Relaxed structures from a DFT study of Sn on Ga's site at the threading screw (c-type) dislocation in GaN (P63mc)

They can include metastable forms and reference structures, such as a clean host or a free molecule. Learned potentials proposed many of the starting structures, and made any amorphous part.

The defect in the dipole's cell (Ga335N336Sn, charge -1), relaxed in r2SCAN:
672
Lattice="17.5781 -19.2567 2.5678 20.6375 19.2567 -2.5087 0 0 10.3674" pbc="T T T"
N 16.965 10.527 -1.35
N 15.381 13.293 -1.422
N 23.309 10.567 -1.294
N 24.893 13.34 -1.286
N 20.14 10.545 -1.245
N 18.554 13.301 -1.209
N 21.725 13.322 -1.166
N 20.123 16.079 -0.968
N 23.296 16.096 -0.995
Ga 13.746 8.697 -0.925
Ga 26.495 8.765 -0.856
Ga 15.344 11.45 -0.819
Ga 15.339 5.947 -0.658
Ga 16.936 8.699 -0.688
Ga 23.318 8.733 -0.65
Ga 24.915 11.49 -0.719
Ga 24.9 5.999 -0.642
Ga 20.13 8.713 -0.593
Ga 18.535 11.452 -0.63
Ga 21.726 11.47 -0.596
Ga 16.938 14.201 -0.605
Ga 18.534 5.961 -0.502
Ga 21.722 5.978 -0.495
Ga 20.127 14.21 -0.474
Ga 23.318 14.226 -0.51
N 4.252 3.241 -0.251
Ga 16.948 3.211 -0.32
Ga 20.135 3.223 -0.264
Ga 23.306 3.244 -0.317
Ga 18.517 16.955 -0.272
Ga 21.704 16.965 -0.236
Ga 12.196 0.462 0.026
Ga 15.383 0.467 -0.001
Ga 18.566 0.469 0.014
Ga 21.738 0.482 0.026
Ga 24.885 0.514 0.004
Ga 31.287 2.101 0.03
N 7.495 3.229 0.06
N 32.91 3.217 0.077
N 9.263 0.39 0.238
Ga 2.636 2.287 0.23
Ga 17.008 -2.284 0.331
Ga 23.383 -2.264 0.383
Ga 34.502 2.238 0.382
Ga 5.827 2.286 0.354
Ga 13.825 -2.282 0.49
N 9.048 5.947 0.501
N 31.22 5.958 0.518
Ga 26.564 -2.232 0.598
N 10.615 8.697 0.689
Ga 24.98 -5.016 0.775
N 8.948 -3.14 0.785
N 29.678 3.131 0.839
N 10.736 3.212 0.809
N 29.653 8.733 0.768
N 7.429 -5.914 0.932
Ga 12.244 -5.019 0.92
Ga 10.635 -2.241 0.946
Ga 9.048 2.384 0.874
Ga 7.389 5.03 0.873
Ga 32.871 5.018 0.867
N 12.217 5.94 0.97
N 28.074 5.955 0.993
N 13.788 8.688 1.03
Ga 26.565 -7.785 1.07
N 31.382 -3.169 1.092
Ga 8.981 7.776 1.146
N 26.481 8.735 1.097
N 15.389 11.425 1.134
Ga 10.649 -7.762 1.16
Ga 28.149 -5.004 1.162
N 24.897 11.499 1.235
N 5.815 -3.159 1.32
N 15.367 5.914 1.299
N 24.899 5.956 1.313
N 16.96 8.677 1.266
N 23.309 8.72 1.303
N 18.559 11.439 1.322
N 16.998 14.173 1.344
Ga 29.738 -7.79 1.428
Ga 9.063 -4.979 1.375
N 13.797 3.134 1.441
N 26.513 3.171 1.397
Ga 10.578 5.022 1.39
Ga 29.733 4.986 1.418
N 20.137 8.695 1.36
N 21.726 11.475 1.357
N 23.312 14.252 1.444
Ga 7.473 -7.759 1.517
N 34.534 -3.182 1.47
Ga 29.731 -2.209 1.477
N 18.547 5.927 1.452
N 21.726 5.943 1.46
Ga 12.159 7.783 1.531
N 20.146 14.226 1.478
Ga 31.329 -5.032 1.648
N 16.968 3.162 1.637
N 23.332 3.182 1.639
Ga 28.113 7.802 1.588
Ga 13.752 10.53 1.63
N 7.163 -0.37 1.667
N 32.877 -0.353 1.735
N 28.225 0.373 1.715
N 20.15 3.176 1.691
Ga 26.52 10.57 1.736
N 18.568 16.98 1.68
N 21.725 16.999 1.718
Ga 5.875 -5.025 1.792
N 1.027 -0.41 1.844
N 4.167 -0.389 1.805
Ga 15.342 7.777 1.835
Ga 15.37 13.246 1.808
Ga 7.398 -2.251 1.895
N 36.07 -0.413 1.89
Ga 28.187 2.31 1.929
Ga 13.747 5.024 1.869
Ga 26.53 5.053 1.867
Ga 24.927 7.811 1.875
Ga 16.949 10.518 1.88
Ga 23.333 10.558 1.936
Ga 24.929 13.32 1.943
N 29.525 -0.267 2.004
N 12.25 0.288 1.981
N 15.412 0.393 1.955
N 18.587 0.417 1.969
N 21.772 0.425 1.982
N 24.974 0.414 1.966
Ga 18.541 7.785 1.999
Ga 21.737 7.799 2.014
Ga 20.144 10.534 1.986
Ga 18.558 13.259 2.021
Ga 32.907 -2.279 2.077
Ga 12.227 2.218 2.058
Ga 16.945 5.038 2.101
Ga 23.336 5.058 2.11
Ga 21.738 13.297 2.064
N 18.621 -16.022 2.249
Ga 4.249 -2.277 2.188
N 2.62 2.352 2.186
Ga 20.142 5.048 2.174
Ga 23.327 16.056 2.233
N 15.425 -16.031 2.302
N 17.016 -2.337 2.286
N 20.206 -2.326 2.267
N 23.408 -2.323 2.342
Ga 8.806 0.344 2.312
Ga 15.378 2.286 2.323
Ga 24.954 2.315 2.31
N 5.804 2.38 2.303
N 34.438 2.35 2.344
Ga 20.139 16.034 2.261
N 13.837 -2.361 2.442
Ga 18.562 2.298 2.406
Ga 21.753 2.308 2.411
N 16.999 -13.29 2.509
N 20.21 -13.285 2.512
N 18.612 -5.07 2.491
N 21.809 -5.064 2.534
Ga 31.314 0.625 2.499
N 18.606 -10.549 2.612
N 17.01 -7.81 2.639
N 20.21 -7.807 2.62
N 15.418 -5.079 2.594
N 26.638 -2.348 2.577
Ga 34.462 0.444 2.64
Ga 2.6 0.462 2.585
Ga 5.716 0.475 2.586
N 13.794 -13.283 2.665
N 23.422 -13.291 2.691
N 15.403 -10.548 2.697
N 21.812 -10.547 2.685
N 25.004 -5.055 2.731
Ga 17.005 -0.454 2.707
Ga 20.184 -0.445 2.711
Ga 23.374 -0.432 2.738
Ga 37.651 0.451 2.65
Ga 17.028 -16.979 2.794
N 13.811 -7.814 2.81
N 23.409 -7.804 2.753
Ga 13.845 -0.46 2.759
Ga 26.58 -0.432 2.75
N 8.963 2.27 2.831
N 7.419 5.059 2.826
N 32.83 5.143 2.811
N 25.011 -10.557 2.913
N 12.195 -10.536 2.934
N 12.233 -5.089 2.873
N 10.681 -2.42 2.906
N 26.594 -7.812 3.025
Ga 18.616 -3.201 2.985
Ga 21.803 -3.19 3.017
Ga 4.199 3.212 2.976
Ga 15.412 -14.234 3.132
Ga 18.603 -14.223 3.062
Ga 21.789 -14.222 3.148
N 10.608 -7.768 3.118
N 28.187 -5.091 3.119
Ga 15.444 -3.21 3.075
Ga 10.716 -0.534 3.113
N 9.027 7.763 3.104
Ga 17.012 -11.474 3.245
Ga 20.198 -11.467 3.243
Ga 17.027 -5.96 3.212
Ga 20.207 -5.952 3.186
Ga 24.999 -3.169 3.181
N 31.134 2.445 3.214
Ga 32.873 3.273 3.202
Ga 18.611 -8.714 3.262
Ga 21.794 -8.709 3.323
Ga 23.388 -5.944 3.307
N 9.011 -4.988 3.336
Ga 7.374 3.179 3.272
Ga 13.825 -11.47 3.404
Ga 23.379 -11.47 3.402
Ga 15.429 -8.719 3.354
N 29.781 -7.812 3.384
Ga 13.853 -5.974 3.396
Ga 12.303 -3.239 3.374
N 29.892 -2.535 3.404
N 10.623 4.968 3.352
N 29.593 5.085 3.366
Ga 24.969 -8.717 3.533
N 7.432 -7.751 3.474
N 12.2 7.747 3.489
N 28.052 7.825 3.54
Ga 12.236 -8.706 3.589
Ga 26.549 -5.964 3.592
N 31.413 -5.109 3.595
N 13.787 10.519 3.587
Ga 10.645 -11.475 3.714
Ga 10.655 -5.933 3.741
Ga 28.172 -3.259 3.675
Ga 8.975 5.924 3.725
N 26.482 10.578 3.69
N 5.847 -4.978 3.75
N 13.791 4.982 3.826
N 26.449 5.049 3.819
Ga 31.268 5.965 3.756
N 15.373 7.757 3.79
N 24.889 7.807 3.828
N 16.966 10.523 3.833
N 15.382 13.284 3.761
Ga 9.061 -8.694 3.925
Ga 28.146 -8.719 3.857
N 7.432 -2.17 3.853
N 27.943 2.266 3.878
Ga 10.569 8.696 3.916
N 20.145 10.538 3.938
N 23.313 10.562 3.89
N 24.897 13.333 3.898
Ga 29.746 -5.976 4.005
Ga 9.081 -3.164 3.99
N 33.044 -2.375 4.004
Ga 29.736 -0.742 4.033
N 12.239 2.176 4.002
Ga 10.561 3.136 4.002
N 18.55 7.773 3.952
N 21.723 7.79 3.966
Ga 29.695 8.732 3.997
N 18.565 13.284 3.974
N 21.729 13.317 4.018
N 4.261 -2.232 4.143
Ga 29.551 3.303 4.1
N 16.962 5.008 4.056
N 20.134 5.024 4.127
N 23.299 5.038 4.062
Ga 7.478 -5.928 4.159
Ga 12.149 5.929 4.197
Ga 28.081 6.008 4.221
N 20.131 16.073 4.216
N 23.299 16.092 4.189
Ga 31.391 -3.308 4.327
N 31.422 0.069 4.342
N 15.379 2.245 4.276
N 24.86 2.28 4.261
Ga 13.746 8.694 4.259
Ga 26.509 8.744 4.324
N 18.553 2.263 4.36
N 21.72 2.273 4.364
Ga 15.344 11.444 4.364
Ga 5.898 -3.175 4.545
N 2.654 0.502 4.537
N 5.853 0.536 4.518
Ga 15.339 5.946 4.526
Ga 24.913 5.99 4.542
Ga 16.937 8.696 4.496
Ga 23.324 8.728 4.533
Ga 24.92 11.483 4.463
N 34.527 0.473 4.588
N 37.694 0.489 4.602
Ga 26.484 3.257 4.628
Ga 20.134 8.709 4.591
Ga 18.54 11.442 4.555
Ga 21.73 11.466 4.588
Ga 16.949 14.174 4.581
Ga 34.563 -3.291 4.697
N 13.776 -0.508 4.715
N 16.976 -0.491 4.662
N 20.156 -0.483 4.665
N 23.314 -0.48 4.69
N 26.408 -0.485 4.705
Ga 13.739 3.198 4.663
Ga 18.536 5.959 4.681
Ga 21.727 5.975 4.689
Ga 20.131 14.205 4.709
Ga 23.322 14.223 4.673
N 17.005 -16.916 4.753
N 18.599 -3.226 4.939
Ga 7.507 -0.403 4.906
Ga 28.033 0.509 4.925
N 4.253 3.241 4.933
Ga 16.949 3.211 4.863
Ga 20.138 3.222 4.919
Ga 23.316 3.241 4.865
Ga 18.522 16.947 4.904
Ga 21.708 16.963 4.947
N 18.601 -14.175 5.016
N 15.393 -3.231 5.032
N 21.803 -3.224 4.974
Ga 32.996 -0.649 4.985
Ga 4.261 -0.45 5.039
N 15.397 -14.18 5.09
N 21.798 -14.167 5.101
N 20.211 -5.964 5.14
N 25.013 -3.22 5.142
Ga 1.065 -0.465 5.072
Ga 36.103 -0.481 5.112
N 10.465 -0.404 5.093
N 17.003 -11.442 5.199
N 20.206 -11.439 5.196
N 18.608 -8.704 5.216
N 17.006 -5.965 5.166
Ga 12.197 0.461 5.209
Ga 15.383 0.466 5.182
Ga 18.567 0.469 5.197
Ga 21.739 0.481 5.208
Ga 24.887 0.511 5.186
Ga 31.452 1.939 5.195
N 7.495 3.23 5.244
N 32.941 3.271 5.152
N 15.405 -8.699 5.308
N 21.812 -8.706 5.278
N 23.416 -5.965 5.264
N 12.168 -3.203 5.337
N 23.407 -11.451 5.356
N 13.804 -11.427 5.359
N 13.796 -5.959 5.352
N 9.263 0.39 5.421
Ga 2.637 2.287 5.414
Ga 15.409 -16.066 5.54
Ga 18.597 -16.053 5.477
N 12.197 -8.694 5.546
N 25.011 -8.722 5.49
Ga 17.008 -2.284 5.515
Ga 20.195 -2.279 5.495
Ga 5.828 2.286 5.538
N 26.613 -5.967 5.552
N 28.236 -3.188 5.637
Ga 23.383 -2.264 5.567
Ga 34.487 2.264 5.559
Ga 17.003 -13.305 5.738
Ga 20.189 -13.297 5.741
N 10.597 -11.445 5.672
N 10.591 -5.929 5.7
Ga 18.611 -5.034 5.721
Ga 13.826 -2.282 5.674
N 9.049 5.948 5.685
N 31.219 5.971 5.711
Ga 18.603 -10.546 5.842
N 28.193 -8.734 5.815
Ga 20.203 -7.788 5.85
Ga 15.426 -5.037 5.824
Ga 21.798 -5.029 5.763
Ga 26.564 -2.235 5.785
Ga 13.827 -13.288 5.9
Ga 23.372 -13.303 5.918
Ga 15.423 -10.542 5.927
Ga 21.789 -10.544 5.914
N 9.017 -8.687 5.881
Ga 17.019 -7.789 5.869
N 10.615 8.699 5.872
Ga 13.832 -7.789 6.04
Ga 23.388 -7.786 5.982
N 29.787 -5.966 5.963
Ga 24.979 -5.017 5.959
N 8.949 -3.142 5.969
N 10.736 3.212 5.993
N 29.598 3.211 6.026
Ga 32.865 5.005 6.043
N 29.65 8.742 5.953
Ga 24.974 -10.556 6.141
N 7.43 -5.918 6.115
Ga 12.244 -5.021 6.104
Ga 10.635 -2.242 6.13
Ga 9.048 2.385 6.058
Ga 7.39 5.031 6.057
Ga 12.233 -10.54 6.16
N 12.217 5.941 6.154
N 28.042 5.994 6.166
N 13.788 8.69 6.214
Ga 10.649 -7.765 6.344
Ga 26.564 -7.787 6.254
Ga 28.147 -5.009 6.348
N 31.377 -3.181 6.266
Ga 8.982 7.777 6.33
N 26.47 8.749 6.277
N 15.389 11.428 6.318
N 16.96 8.679 6.45
N 24.892 11.504 6.417
N 5.817 -3.161 6.503
N 15.366 5.915 6.482
N 24.888 5.965 6.496
N 20.134 8.698 6.544
N 23.305 8.724 6.486
N 18.556 11.445 6.508
N 21.723 11.477 6.541
N 16.991 14.188 6.534
Ga 29.736 -7.795 6.612
Ga 9.063 -4.981 6.559
N 13.796 3.134 6.625
N 26.476 3.188 6.582
Ga 10.578 5.022 6.574
Ga 29.693 5.019 6.591
N 18.545 5.928 6.636
N 21.721 5.946 6.643
N 23.31 14.254 6.627
Ga 7.474 -7.764 6.7
N 34.556 -3.228 6.652
Ga 29.724 -2.224 6.671
Ga 12.159 7.784 6.715
N 20.144 14.227 6.662
Ga 31.327 -5.041 6.823
N 16.966 3.163 6.82
N 23.319 3.187 6.821
Ga 28.1 7.821 6.769
Ga 13.753 10.532 6.815
N 32.994 -0.497 6.935
N 7.165 -0.37 6.851
N 28.153 0.382 6.901
N 20.145 3.178 6.874
Ga 26.515 10.578 6.919
N 18.565 16.979 6.858
N 21.722 16.999 6.901
Ga 5.876 -5.028 6.976
N 1.037 -0.411 7.027
N 4.17 -0.39 6.989
Ga 26.521 5.068 7.048
Ga 15.342 7.779 7.018
Ga 15.369 13.249 6.993
Ga 7.398 -2.251 7.078
N 36.1 -0.418 7.069
N 15.411 0.394 7.138
N 24.954 0.421 7.149
Ga 28.154 2.341 7.09
Ga 13.746 5.025 7.052
Ga 24.922 7.818 7.058
Ga 16.948 10.52 7.064
Ga 23.33 10.562 7.12
Ga 24.927 13.323 7.127
N 29.407 -0.313 7.235
N 12.25 0.289 7.165
N 18.584 0.417 7.153
N 21.765 0.426 7.166
Ga 12.226 2.218 7.241
Ga 18.54 7.786 7.182
Ga 21.734 7.802 7.197
Ga 20.141 10.538 7.17
Ga 18.552 13.268 7.206
Ga 21.735 13.299 7.248
Ga 32.934 -2.348 7.278
Ga 16.944 5.039 7.285
Ga 23.331 5.061 7.292
N 18.624 -16.022 7.433
Ga 4.251 -2.279 7.372
Sn 31.274 0.868 7.435
N 2.618 2.352 7.37
Ga 20.139 5.049 7.357
Ga 20.135 16.035 7.443
Ga 23.325 16.057 7.416
N 15.434 -16.03 7.495
N 17.015 -2.337 7.469
N 20.206 -2.326 7.451
N 23.407 -2.322 7.527
Ga 8.806 0.344 7.496
Ga 15.377 2.287 7.506
Ga 24.935 2.321 7.492
N 34.392 2.347 7.536
N 5.804 2.38 7.487
N 13.837 -2.36 7.625
Ga 18.559 2.299 7.589
Ga 21.746 2.309 7.594
N 17.001 -13.287 7.693
N 20.211 -13.284 7.696
N 18.613 -5.07 7.674
N 21.81 -5.064 7.718
N 18.606 -10.548 7.796
N 17.011 -7.809 7.822
N 20.211 -7.807 7.804
N 15.419 -5.078 7.778
N 26.639 -2.338 7.765
Ga 34.486 0.417 7.811
Ga 37.663 0.448 7.837
Ga 2.605 0.461 7.769
Ga 5.718 0.474 7.77
N 13.793 -13.274 7.854
N 23.423 -13.29 7.875
N 15.404 -10.544 7.88
N 21.812 -10.547 7.869
N 23.41 -7.802 7.937
N 25.006 -5.053 7.915
Ga 13.844 -0.459 7.943
Ga 17.004 -0.454 7.891
Ga 20.18 -0.445 7.895
Ga 23.365 -0.431 7.921
Ga 26.554 -0.422 7.932
Ga 17.031 -16.981 7.982
N 13.811 -7.812 7.993
N 8.963 2.271 8.014
N 7.419 5.059 8.01
N 32.835 5.151 8.006
N 25.012 -10.554 8.097
N 12.195 -10.53 8.117
N 12.233 -5.087 8.056
N 10.68 -2.419 8.09
Ga 18.603 -14.223 8.245
N 26.598 -7.804 8.21
Ga 18.616 -3.201 8.168
Ga 21.803 -3.19 8.201
Ga 4.199 3.212 8.159
Ga 15.411 -14.229 8.314
Ga 21.79 -14.221 8.331
N 10.608 -7.764 8.301
N 28.196 -5.071 8.306
Ga 15.444 -3.209 8.259
Ga 10.716 -0.534 8.296
N 9.028 7.764 8.288
Ga 17.012 -11.473 8.428
Ga 20.198 -11.467 8.426
Ga 18.612 -8.713 8.446
Ga 17.028 -5.96 8.396
Ga 20.208 -5.952 8.369
Ga 25.001 -3.167 8.364
Ga 15.43 -8.717 8.537
Ga 21.795 -8.708 8.507
Ga 23.39 -5.943 8.491
N 9.011 -4.987 8.519
N 31.032 2.681 8.548
Ga 7.374 3.179 8.456
Ga 32.844 3.307 8.46
N 10.623 4.969 8.536
N 29.536 5.19 8.544
Ga 13.825 -11.465 8.586
Ga 23.38 -11.469 8.586
N 29.782 -7.807 8.568
Ga 13.853 -5.973 8.58
Ga 12.303 -3.238 8.558
N 29.925 -2.496 8.612
Ga 24.972 -8.713 8.717
N 7.43 -7.747 8.657
N 12.2 7.749 8.673
N 28.033 7.866 8.725
Ga 12.236 -8.703 8.773
Ga 26.556 -5.954 8.776
N 31.416 -5.102 8.775
N 13.788 10.523 8.771
Ga 10.644 -11.467 8.899
Ga 10.655 -5.93 8.925
N 5.845 -4.976 8.934
Ga 28.19 -3.234 8.862
Ga 8.975 5.924 8.909
Ga 31.252 5.976 8.93
N 26.475 10.594 8.874
Ga 28.147 -8.716 9.041
N 7.431 -2.169 9.037
N 13.791 4.983 9.01
N 26.436 5.067 9.007
N 15.372 7.759 8.974
N 24.882 7.817 9.012
Ga 9.06 -8.688 9.109
N 27.918 2.299 9.057
N 18.548 7.775 9.135
N 21.719 7.793 9.15
Ga 10.569 8.698 9.1
Ga 29.749 -5.971 9.189
Ga 9.08 -3.163 9.174
N 33.021 -2.34 9.222
Ga 29.743 -0.696 9.229
N 12.238 2.176 9.185
Ga 10.561 3.137 9.185
N 16.961 5.009 9.239
N 23.291 5.041 9.245
Ga 29.692 8.741 9.179
Ga 7.477 -5.925 9.343
N 4.259 -2.231 9.327
Ga 29.444 3.431 9.272
N 20.131 5.025 9.311
N 24.846 2.283 9.446
Ga 12.15 5.93 9.381
Ga 28.045 6.062 9.413
Ga 31.393 -3.311 9.528
N 15.378 2.245 9.46
N 18.551 2.263 9.543
N 21.714 2.273 9.548
N 31.395 0.272 9.575
Ga 5.897 -3.174 9.729
N 2.653 0.501 9.721
N 5.853 0.536 9.702
N 16.975 -0.491 9.845
N 20.156 -0.483 9.849
N 34.534 0.469 9.767
N 37.691 0.487 9.79
Ga 13.739 3.198 9.847
Ga 26.456 3.268 9.812
N 16.999 -16.918 9.94
Ga 34.551 -3.267 9.886
N 13.775 -0.508 9.899
N 23.314 -0.48 9.874
N 26.412 -0.472 9.891
N 18.599 -3.226 10.123
Ga 32.955 -0.572 10.142
Ga 7.506 -0.403 10.09
Ga 28.029 0.532 10.112
N 18.6 -14.175 10.2
N 15.393 -3.23 10.215
N 21.803 -3.223 10.157
Ga 4.26 -0.449 10.223
N 15.395 -14.181 10.272
N 21.798 -14.167 10.285
N 17.006 -5.964 10.35
N 20.211 -5.964 10.324
N 25.014 -3.217 10.325
Ga 1.064 -0.465 10.257
Ga 36.101 -0.488 10.297
N 10.464 -0.404 10.276
N 17.003 -11.443 10.383
N 20.206 -11.439 10.38
N 18.609 -8.704 10.4
N 23.418 -5.964 10.448
N 23.407 -11.45 10.54
N 13.805 -11.419 10.542
N 15.406 -8.696 10.491
N 21.813 -8.705 10.461
N 13.797 -5.958 10.536
N 12.168 -3.202 10.521
Ga 15.39 -16.07 10.714
Ga 18.593 -16.052 10.661
N 12.198 -8.69 10.73
N 25.012 -8.721 10.673
N 26.615 -5.962 10.734
Ga 20.195 -2.279 10.679
N 28.242 -3.178 10.82
Ga 17.003 -13.308 10.921
Ga 20.188 -13.298 10.925
N 10.597 -11.432 10.857
N 10.591 -5.926 10.884
Ga 18.612 -5.034 10.904
Ga 21.798 -5.029 10.947
Ga 18.603 -10.547 11.025
N 28.195 -8.731 10.999
Ga 20.203 -7.788 11.034
Ga 15.427 -5.036 11.008
Ga 13.833 -13.277 11.077
Ga 23.372 -13.303 11.101
Ga 15.425 -10.539 11.11
Ga 21.789 -10.544 11.098
N 9.016 -8.678 11.065
Ga 17.019 -7.788 11.053
N 29.791 -5.958 11.146
Ga 13.833 -7.787 11.223
Ga 23.389 -7.786 11.165
Ga 24.975 -10.555 11.325
Ga 12.234 -10.535 11.344
